Relaxed structures from a DFT study of Ga on Al's site at the threading mixed (a+c) dislocation in AlN (P63mc)

They can include metastable forms and reference structures, such as a clean host or a free molecule. Learned potentials proposed many of the starting structures, and made any amorphous part.

The defect in the dipole's cell (Al335GaN336, charge +1, net moment 1 μB), relaxed in r2SCAN:
672
Lattice="18.421 -18.8895 1.8583 18.7425 18.8895 -2.6399 0 0 9.9566" pbc="T T T"
N 16.708 11.745 -1.478
N 22.893 11.659 -1.547
Al 27.484 7.262 -1.377
N 19.829 11.7 -1.431
N 15.285 14.511 -1.384
Al 25.938 9.864 -1.259
N 18.456 14.423 -1.26
N 21.548 14.379 -1.288
Al 24.437 7.215 -1.064
Al 13.505 9.937 -1.144
Al 26.062 4.587 -1.011
Al 15.118 7.201 -0.994
Al 22.877 9.876 -0.996
Al 24.46 12.525 -1.019
N 20.376 17.099 -0.987
N 17.291 17.157 -0.986
Al 18.265 7.214 -0.88
Al 21.372 7.204 -0.903
Al 16.659 9.919 -0.943
Al 19.789 9.897 -0.892
Al 15.14 12.653 -0.945
Al 27.898 2.046 -0.763
Al 16.842 4.514 -0.791
Al 19.964 4.519 -0.759
Al 23.04 4.523 -0.826
Al 18.3 12.601 -0.802
Al 21.405 12.572 -0.827
Al 34.475 0.983 -0.673
Al 31.405 1.234 -0.654
Al 24.849 1.854 -0.654
Al 18.688 1.819 -0.568
Al 21.774 1.82 -0.588
Al 16.947 15.335 -0.617
Al 20.061 15.284 -0.587
Al 29.55 -0.48 -0.496
Al 23.591 -0.878 -0.364
Al 26.652 -0.798 -0.367
N 31.875 4.667 -0.306
Al 18.896 18.01 -0.288
Al 25.465 -3.566 -0.09
Al 9.439 0.452 -0.071
Al 33.421 3.7 -0.105
N 30.404 -4.28 -0.002
N 7.096 4.414 -0.012
Al 28.658 -3.471 0.138
Al 6.546 0.776 0.052
Al 3.486 0.865 0.056
Al 27.199 -6.248 0.203
Al 13.184 -3.68 0.24
N 8.843 7.101 0.311
Al 5.431 3.536 0.388
N 29.001 4.656 0.397
N 10.378 4.269 0.486
N 27.453 7.253 0.504
N 10.416 9.919 0.471
Al 30.365 -6.136 0.562
N 8.717 -4.663 0.635
Al 8.622 3.432 0.604
N 25.904 9.882 0.626
Al 11.772 -6.365 0.716
Al 7.201 6.206 0.706
N 11.972 7.116 0.662
N 7.173 -7.272 0.796
Al 30.575 3.881 0.774
N 24.424 7.211 0.822
N 13.527 9.944 0.773
N 32.629 -1.591 0.922
N 26.069 4.561 0.871
Al 29.032 6.422 0.939
N 15.133 7.191 0.919
N 22.855 9.889 0.896
N 24.413 12.56 0.869
Al 10.259 -9.006 0.99
Al 10.273 -3.87 1.003
N 13.685 4.409 0.971
N 18.277 7.207 1.023
N 21.373 7.201 0.993
N 16.669 9.923 0.964
N 19.783 9.905 1.008
N 15.16 12.669 0.964
Al 32.213 -3.427 1.097
N 27.942 1.969 1.123
N 16.863 4.493 1.117
N 19.984 4.505 1.141
N 23.056 4.508 1.067
Al 10.369 6.121 1.05
Al 27.478 9.017 1.061
N 18.287 12.622 1.1
N 21.373 12.597 1.069
Al 8.745 -6.409 1.208
N 5.816 -4.574 1.164
N 34.483 1.038 1.234
N 31.416 1.382 1.228
N 24.879 1.826 1.244
Al 11.945 8.968 1.206
N 12.506 1.608 1.334
N 15.614 1.76 1.322
N 18.712 1.8 1.334
N 21.801 1.802 1.313
Al 25.989 6.353 1.336
N 20.011 15.319 1.314
N 16.906 15.36 1.287
N 29.551 -0.537 1.359
Al 27.638 3.759 1.439
Al 13.563 6.254 1.425
Al 24.412 8.989 1.382
Al 13.527 11.775 1.366
N 7.789 -1.968 1.498
N 20.537 -0.908 1.546
N 23.618 -0.899 1.535
N 26.675 -0.835 1.525
Al 12.169 3.436 1.548
Al 15.084 9.017 1.464
Al 22.911 11.654 1.542
N 4.716 -1.836 1.599
N 11.32 -1.335 1.636
N 14.358 -0.997 1.641
N 17.449 -0.919 1.578
Al 34.266 -0.794 1.593
Al 16.722 6.312 1.604
Al 19.846 6.311 1.643
Al 22.934 6.309 1.559
Al 18.228 9.01 1.585
Al 21.336 8.991 1.559
Al 16.699 11.72 1.591
Al 19.83 11.687 1.648
N 18.847 18.05 1.61
N 22.322 -14.388 1.711
N 19.204 -14.339 1.723
Al 7.379 -3.748 1.728
N 22.36 -3.618 1.749
Al 15.33 3.58 1.725
Al 24.621 3.636 1.663
Al 15.274 14.442 1.678
N 19.258 -3.613 1.766
N 25.494 -3.591 1.819
Al 31.315 -0.511 1.755
N 9.414 0.484 1.792
Al 18.459 3.613 1.785
Al 21.556 3.612 1.766
N 33.396 3.787 1.764
Al 18.44 14.391 1.814
Al 21.538 14.356 1.795
Al 18.826 -17.98 1.932
N 16.152 -14.268 1.882
N 20.938 -11.685 1.876
N 24.086 -11.735 1.936
N 22.559 -9.018 1.944
N 20.952 -6.315 1.887
N 24.079 -6.32 1.93
N 16.184 -3.634 1.873
N 6.555 0.816 1.942
Al 26.473 0.998 1.893
Al 29.554 1.365 1.907
N 17.842 -11.641 1.975
N 19.441 -8.989 1.966
N 17.855 -6.306 1.971
Al 4.387 -3.645 1.976
N 28.677 -3.475 2.033
Al 14.133 0.832 2.017
N 3.503 0.895 1.954
Al 17.205 0.897 2
Al 20.29 0.906 1.987
Al 23.378 0.918 1.955
Al 33.044 2.009 2.022
N 16.353 -8.975 2.139
N 25.704 -9.026 2.068
N 27.229 -6.26 2.113
N 13.159 -3.759 2.108
Al 17.281 17.118 2.091
Al 20.356 17.07 2.089
Al 20.732 -15.298 2.209
N 14.788 -6.339 2.193
Al 19.027 -1.802 2.22
Al 22.111 -1.801 2.199
Al 25.199 -1.764 2.214
Al 28.285 -1.639 2.213
Al 11.174 0.521 2.18
Al 17.665 -15.259 2.289
N 14.777 -11.604 2.255
Al 15.954 -1.824 2.291
Al 9.483 -1.483 2.334
Al 6.337 -1.019 2.277
Al 3.235 -0.926 2.327
N 5.452 3.571 2.295
Al 22.48 -12.617 2.427
Al 20.827 -4.506 2.39
Al 23.947 -4.498 2.416
Al 12.903 -1.968 2.4
Al 19.381 -12.579 2.452
Al 20.993 -9.901 2.518
N 13.277 -8.97 2.459
Al 19.416 -7.196 2.534
Al 22.517 -7.211 2.506
N 30.415 -6.133 2.485
Al 17.751 -4.503 2.463
N 8.635 3.435 2.494
N 30.458 3.684 2.543
Al 16.329 -12.53 2.645
Al 17.912 -9.873 2.625
Al 24.114 -9.93 2.564
Al 25.656 -7.197 2.614
N 11.722 -6.343 2.595
Al 27.123 -4.418 2.567
N 7.23 6.226 2.616
N 11.737 -11.595 2.69
Al 16.355 -7.197 2.701
Al 14.726 -4.548 2.661
Al 8.19 1.592 2.65
Al 5.106 1.741 2.653
Al 2.022 1.801 2.652
Al 27.254 -9.948 2.761
N 10.147 -3.663 2.775
Al 31.993 4.614 2.835
N 28.983 6.346 2.818
N 8.862 8.935 2.819
Al 14.852 -9.847 2.889
N 10.213 -8.995 2.871
Al 28.806 -7.124 2.876
N 27.436 8.976 2.944
Al 13.305 -7.202 3.019
N 32.171 -3.436 2.976
N 10.425 6.124 2.973
Al 13.308 -12.476 3.051
N 8.692 -6.363 3.087
Al 11.708 -4.552 3.108
Al 30.437 -4.308 3.084
Al 7.102 4.374 3.05
N 11.98 8.959 3.123
N 25.944 6.314 3.221
Al 11.799 -9.844 3.281
N 27.569 3.691 3.317
N 13.591 6.241 3.336
N 24.378 8.968 3.271
N 13.551 11.786 3.284
N 12.149 3.448 3.44
Al 8.814 7.086 3.372
N 15.101 9.017 3.375
N 22.894 11.658 3.432
Al 10.268 -7.243 3.459
N 34.222 -0.764 3.479
Al 29.16 4.606 3.507
N 16.719 6.299 3.509
N 19.825 6.294 3.543
N 22.901 6.282 3.453
N 18.227 9.009 3.488
N 21.319 8.983 3.455
Al 10.388 9.907 3.533
N 16.713 11.735 3.5
N 19.831 11.699 3.547
N 7.28 -3.666 3.594
N 31.307 -0.513 3.629
N 15.309 3.56 3.632
N 24.572 3.595 3.555
Al 10.427 4.295 3.572
Al 27.504 7.233 3.598
N 15.308 14.479 3.591
N 18.428 3.588 3.689
N 21.516 3.581 3.665
Al 11.955 7.122 3.722
Al 25.945 9.856 3.719
N 18.458 14.423 3.719
N 21.549 14.379 3.691
N 18.84 -17.947 3.834
Al 8.835 -4.624 3.752
N 26.425 0.953 3.795
N 29.492 1.29 3.773
Al 13.505 9.934 3.834
Al 7.221 -7.255 3.894
N 4.319 -3.601 3.868
Al 32.637 -1.669 3.927
N 14.107 0.798 3.912
N 17.17 0.864 3.899
N 20.249 0.873 3.888
N 23.333 0.88 3.856
N 33.027 2.054 3.894
Al 24.443 7.212 3.914
Al 13.662 4.45 4.032
Al 26.082 4.587 3.965
Al 15.118 7.199 3.984
Al 16.662 9.914 4.037
Al 22.879 9.875 3.982
Al 24.462 12.522 3.959
Al 15.149 12.636 4.037
N 20.375 17.1 3.992
N 17.288 17.16 3.996
N 20.747 -15.271 4.112
N 18.988 -1.835 4.119
N 22.076 -1.833 4.1
N 25.173 -1.802 4.116
N 28.26 -1.695 4.111
N 11.155 0.552 4.055
Al 18.267 7.212 4.098
Al 21.374 7.204 4.076
Al 19.791 9.896 4.086
N 17.669 -15.228 4.184
N 15.914 -1.863 4.187
N 9.426 -1.381 4.237
N 6.278 -0.966 4.179
N 3.178 -0.881 4.227
Al 31.364 1.3 4.24
Al 27.881 2.025 4.228
Al 16.842 4.513 4.188
Al 19.966 4.519 4.219
Al 23.046 4.523 4.151
Al 18.301 12.6 4.175
Al 21.406 12.571 4.152
N 19.379 -12.56 4.348
N 22.492 -12.594 4.33
Al 5.83 -4.597 4.262
N 20.799 -4.527 4.29
N 23.935 -4.519 4.324
N 12.884 -2.023 4.279
Al 34.473 0.98 4.316
Al 24.844 1.853 4.324
N 20.987 -9.892 4.418
N 19.392 -7.205 4.43
N 22.51 -7.217 4.41
N 17.709 -4.532 4.357
Al 29.582 -0.495 4.421
Al 12.506 1.673 4.405
Al 15.596 1.791 4.396
Al 18.687 1.819 4.41
Al 21.772 1.82 4.391
Al 16.947 15.332 4.36
Al 20.062 15.284 4.392
N 16.311 -12.509 4.529
N 17.889 -9.868 4.517
N 24.125 -9.923 4.472
N 25.669 -7.206 4.528
N 14.665 -4.585 4.545
N 27.13 -4.448 4.485
N 8.137 1.655 4.541
Al 17.363 -17.037 4.562
N 16.311 -7.211 4.59
Al 7.738 -2.043 4.596
Al 20.512 -0.89 4.623
Al 23.593 -0.878 4.613
Al 26.661 -0.802 4.602
N 1.972 1.842 4.552
N 5.062 1.788 4.553
Al 4.689 -1.869 4.677
Al 11.291 -1.213 4.73
Al 14.344 -0.954 4.717
Al 17.43 -0.895 4.656
N 31.894 4.681 4.692
Al 18.894 18.009 4.691
Al 19.25 -14.37 4.806
Al 22.347 -14.417 4.785
N 14.811 -9.857 4.774
N 28.842 -7.135 4.795
Al 19.242 -3.596 4.844
Al 22.337 -3.6 4.823
N 13.264 -12.503 4.926
N 13.247 -7.234 4.903
Al 25.465 -3.567 4.888
Al 9.439 0.452 4.908
Al 33.437 3.719 4.88
Al 16.223 -14.305 4.97
Al 20.955 -11.697 4.954
Al 24.082 -11.748 5.005
Al 19.452 -8.985 5.047
Al 22.554 -9.016 5.018
Al 20.943 -6.303 4.965
Al 24.058 -6.307 5.003
N 11.624 -4.634 4.977
N 30.413 -4.283 4.985
Al 16.182 -3.607 4.958
Al 6.547 0.776 5.031
Al 3.487 0.865 5.034
N 7.097 4.415 4.966
Al 17.882 -11.653 5.062
Al 25.684 -9.028 5.136
Al 17.859 -6.292 5.054
Al 28.653 -3.468 5.107
N 11.751 -9.879 5.162
Al 16.382 -8.971 5.227
Al 27.198 -6.251 5.181
Al 13.184 -3.682 5.219
Al 14.838 -11.622 5.347
N 10.21 -7.28 5.339
Al 14.808 -6.317 5.288
N 8.843 7.101 5.289
Al 5.432 3.536 5.366
N 29.086 4.565 5.404
N 10.416 9.919 5.449
Al 30.365 -6.145 5.54
N 10.379 4.269 5.464
N 27.471 7.226 5.475
Al 13.321 -8.979 5.555
N 8.718 -4.668 5.613
Al 8.622 3.432 5.583
N 11.973 7.116 5.64
N 25.91 9.873 5.603
Al 11.773 -6.37 5.695
Al 30.682 3.645 5.711
Al 7.202 6.206 5.684
Al 11.806 -11.618 5.793
N 7.175 -7.278 5.775
N 32.67 -1.656 5.831
N 26.087 4.553 5.845
N 24.432 7.206 5.802
N 13.527 9.944 5.751
N 24.415 12.557 5.846
N 13.686 4.409 5.949
Al 29.055 6.373 5.895
N 15.134 7.191 5.897
N 16.669 9.924 5.944
N 22.858 9.887 5.874
N 15.155 12.672 5.947
Al 10.265 -9.018 5.97
Al 10.273 -3.876 5.98
Al 32.211 -3.494 6.019
N 23.061 4.507 6.044
Al 10.369 6.121 6.029
N 18.277 7.207 6.002
N 21.376 7.2 5.971
Al 27.485 8.998 6.031
N 19.784 9.905 5.986
N 21.373 12.596 6.048
N 5.817 -4.576 6.143
N 31.249 1.791 6.069
N 27.931 1.936 6.117
N 16.864 4.493 6.096
N 19.986 4.505 6.119
N 18.286 12.621 6.078
Al 8.747 -6.414 6.186
N 34.431 1.039 6.228
N 24.875 1.825 6.224
Al 11.945 8.968 6.184
N 29.542 -0.537 6.31
N 12.506 1.608 6.313
N 15.614 1.761 6.3
N 18.711 1.8 6.313
N 21.799 1.803 6.291
Al 26 6.345 6.313
Al 13.524 11.775 6.346
N 20.009 15.319 6.293
N 16.901 15.359 6.265
Al 27.65 3.73 6.41
Al 13.563 6.255 6.404
Al 15.084 9.018 6.443
Al 24.416 8.985 6.36
N 17.312 -16.999 6.463
N 7.789 -1.97 6.476
N 20.536 -0.907 6.524
N 23.617 -0.899 6.513
N 26.673 -0.836 6.499
Al 12.169 3.436 6.526
Al 22.938 6.307 6.536
Al 21.338 8.99 6.537
Al 22.912 11.653 6.52
N 4.716 -1.837 6.578
N 11.32 -1.334 6.614
N 14.358 -0.997 6.62
N 17.449 -0.919 6.557
Al 34.252 -0.804 6.57
Al 24.628 3.636 6.639
Al 16.722 6.312 6.582
Al 19.847 6.311 6.621
Al 18.228 9.011 6.563
Al 16.697 11.724 6.571
Al 19.829 11.687 6.626
N 18.844 18.05 6.588
N 22.323 -14.388 6.689
N 19.209 -14.338 6.702
Al 7.38 -3.751 6.706
N 19.258 -3.613 6.744
N 22.36 -3.618 6.728
Al 15.33 3.58 6.703
Al 21.559 3.613 6.744
Al 15.258 14.454 6.653
N 25.494 -3.592 6.797
Ga 31.27 -0.858 6.799
N 9.413 0.483 6.771
Al 29.546 1.297 6.849
Al 18.46 3.613 6.763
N 33.383 3.815 6.767
Al 18.437 14.391 6.791
Al 21.537 14.356 6.773
Al 18.829 -17.982 6.912
N 16.165 -14.263 6.857
N 20.939 -11.684 6.854
N 24.086 -11.735 6.915
N 19.441 -8.988 6.944
N 22.56 -9.018 6.922
N 17.854 -6.305 6.949
N 20.952 -6.315 6.866
N 24.079 -6.32 6.908
N 16.184 -3.634 6.851
N 6.553 0.816 6.921
N 3.499 0.895 6.933
Al 23.374 0.919 6.934
Al 26.46 0.993 6.876
N 17.844 -11.639 6.953
N 25.705 -9.025 7.047
Al 4.388 -3.646 6.954
N 28.676 -3.467 7.005
Al 14.133 0.832 6.995
Al 17.205 0.897 6.978
Al 20.289 0.907 6.965
Al 32.98 2.037 6.975
N 16.353 -8.974 7.116
N 27.229 -6.259 7.091
N 13.158 -3.759 7.086
Al 17.282 17.115 7.068
Al 20.355 17.071 7.068
Al 20.734 -15.298 7.188
N 14.778 -11.6 7.231
N 14.787 -6.339 7.172
Al 19.027 -1.801 7.198
Al 22.11 -1.8 7.177
Al 25.194 -1.766 7.191
Al 28.256 -1.646 7.196
Al 11.174 0.521 7.158
Al 17.67 -15.258 7.264
Al 15.954 -1.823 7.269
Al 9.485 -1.486 7.313
Al 6.338 -1.02 7.255
Al 3.234 -0.927 7.306
N 5.451 3.571 7.273
Al 19.382 -12.578 7.43
Al 22.48 -12.617 7.405
N 13.274 -8.971 7.438
Al 17.751 -4.502 7.441
Al 20.827 -4.505 7.368
Al 23.946 -4.499 7.394
Al 12.903 -1.968 7.378
Al 20.993 -9.9 7.496
Al 24.114 -9.93 7.543
Al 19.416 -7.195 7.512
Al 22.517 -7.21 7.484
N 30.413 -6.135 7.462
Al 27.123 -4.418 7.545
N 8.634 3.435 7.472
N 30.375 3.94 7.49
Al 16.33 -12.525 7.62
Al 17.912 -9.872 7.602
Al 25.657 -7.197 7.593
N 11.721 -6.343 7.574
Al 14.726 -4.548 7.639
Al 8.189 1.591 7.628
Al 5.104 1.741 7.631
Al 2.016 1.801 7.63
N 7.23 6.226 7.594
N 11.738 -11.599 7.668
Al 27.254 -9.948 7.739
Al 16.355 -7.195 7.679
N 10.214 -8.998 7.849
N 10.146 -3.663 7.751
Al 32.014 4.725 7.791
N 28.959 6.395 7.778
N 8.862 8.935 7.798
Al 14.851 -9.844 7.864
Al 28.805 -7.125 7.856
N 32.154 -3.424 7.918
N 27.428 8.991 7.917
Al 13.308 -12.482 8.02
Al 13.304 -7.203 7.997
Al 7.102 4.374 8.029
N 10.425 6.125 7.951
N 8.692 -6.364 8.065
Al 11.707 -4.552 8.087
Al 30.435 -4.31 8.061
N 11.98 8.961 8.101
N 25.941 6.317 8.202
N 24.377 8.97 8.249
Al 11.798 -9.85 8.259
N 27.533 3.686 8.274
N 13.591 6.242 8.314
Al 8.814 7.087 8.35
N 13.548 11.79 8.262
Al 10.268 -7.246 8.437
N 12.149 3.448 8.418
N 22.898 6.282 8.431
N 15.1 9.019 8.354
N 21.318 8.984 8.433
N 34.212 -0.771 8.461
N 24.562 3.594 8.533
Al 29.031 4.7 8.517
N 16.718 6.3 8.487
N 19.824 6.295 8.521
N 18.225 9.012 8.466
Al 10.388 9.909 8.511
N 7.28 -3.667 8.572
N 15.308 3.561 8.61
N 21.513 3.58 8.643
Al 10.427 4.296 8.55
Al 8.835 -4.625 8.731
N 31.293 -0.558 8.656
N 29.562 1.352 8.748
N 18.427 3.588 8.667
Al 11.955 7.122 8.7
N 18.826 -17.947 8.815
N 4.319 -3.602 8.846
N 23.337 0.88 8.835
N 26.442 0.956 8.777
Al 7.224 -7.261 8.871
N 14.107 0.799 8.89
N 17.171 0.864 8.878
N 20.25 0.873 8.867
N 32.993 2.042 8.856
Al 32.663 -1.669 8.993
N 11.155 0.553 9.034
Al 13.662 4.45 9.01
N 20.744 -15.271 9.091
N 18.988 -1.834 9.097
N 22.076 -1.833 9.078
N 25.171 -1.8 9.093
N 28.251 -1.675 9.081
N 17.66 -15.226 9.161
Al 5.831 -4.599 9.239
N 15.914 -1.862 9.165
N 9.427 -1.382 9.215
N 6.278 -0.967 9.157
N 3.177 -0.881 9.206
N 19.378 -12.56 9.326
N 22.491 -12.594 9.308
N 17.71 -4.529 9.335
N 20.8 -4.527 9.268
N 23.935 -4.518 9.302
N 12.884 -2.022 9.257
N 20.988 -9.892 9.396
N 19.393 -7.204 9.408
N 22.511 -7.216 9.388
Al 12.506 1.673 9.383
Al 15.596 1.791 9.375
Al 17.345 -17.035 9.538
N 16.311 -12.5 9.509
N 17.89 -9.865 9.495
N 24.126 -9.923 9.451
N 25.67 -7.205 9.506
N 14.666 -4.582 9.523
N 27.132 -4.442 9.461
N 8.137 1.654 9.519
N 1.971 1.842 9.529
N 5.061 1.787 9.531
N 16.314 -7.205 9.567
Al 7.738 -2.044 9.575
Al 17.431 -0.894 9.634
Al 20.512 -0.889 9.601
Al 4.689 -1.87 9.655
Al 11.291 -1.213 9.708
Al 14.345 -0.953 9.695
Al 19.247 -14.371 9.784
Al 22.346 -14.417 9.763
N 14.816 -9.837 9.751
N 28.842 -7.134 9.774
Al 19.243 -3.594 9.823
Al 22.337 -3.6 9.801
N 13.268 -12.431 9.901
Al 20.955 -11.697 9.932
N 13.247 -7.225 9.881
Al 20.944 -6.302 9.943
Al 16.183 -3.605 9.936
Al 16.226 -14.295 9.956
Al 24.082 -11.748 9.984
Al 17.885 -11.65 10.04
Al 19.454 -8.984 10.026
Al 22.554 -9.016 9.997
Al 17.862 -6.288 10.032
Al 24.059 -6.306 9.981
N 11.623 -4.629 9.956
N 11.747 -9.857 10.141
Al 25.684 -9.027 10.114
Al 16.387 -8.962 10.206
Al 14.851 -11.592 10.326
N 10.208 -7.271 10.317
Al 14.81 -6.313 10.265
Al 13.322 -8.969 10.532
Al 11.792 -11.589 10.769
N 17.308 -16.997 11.433
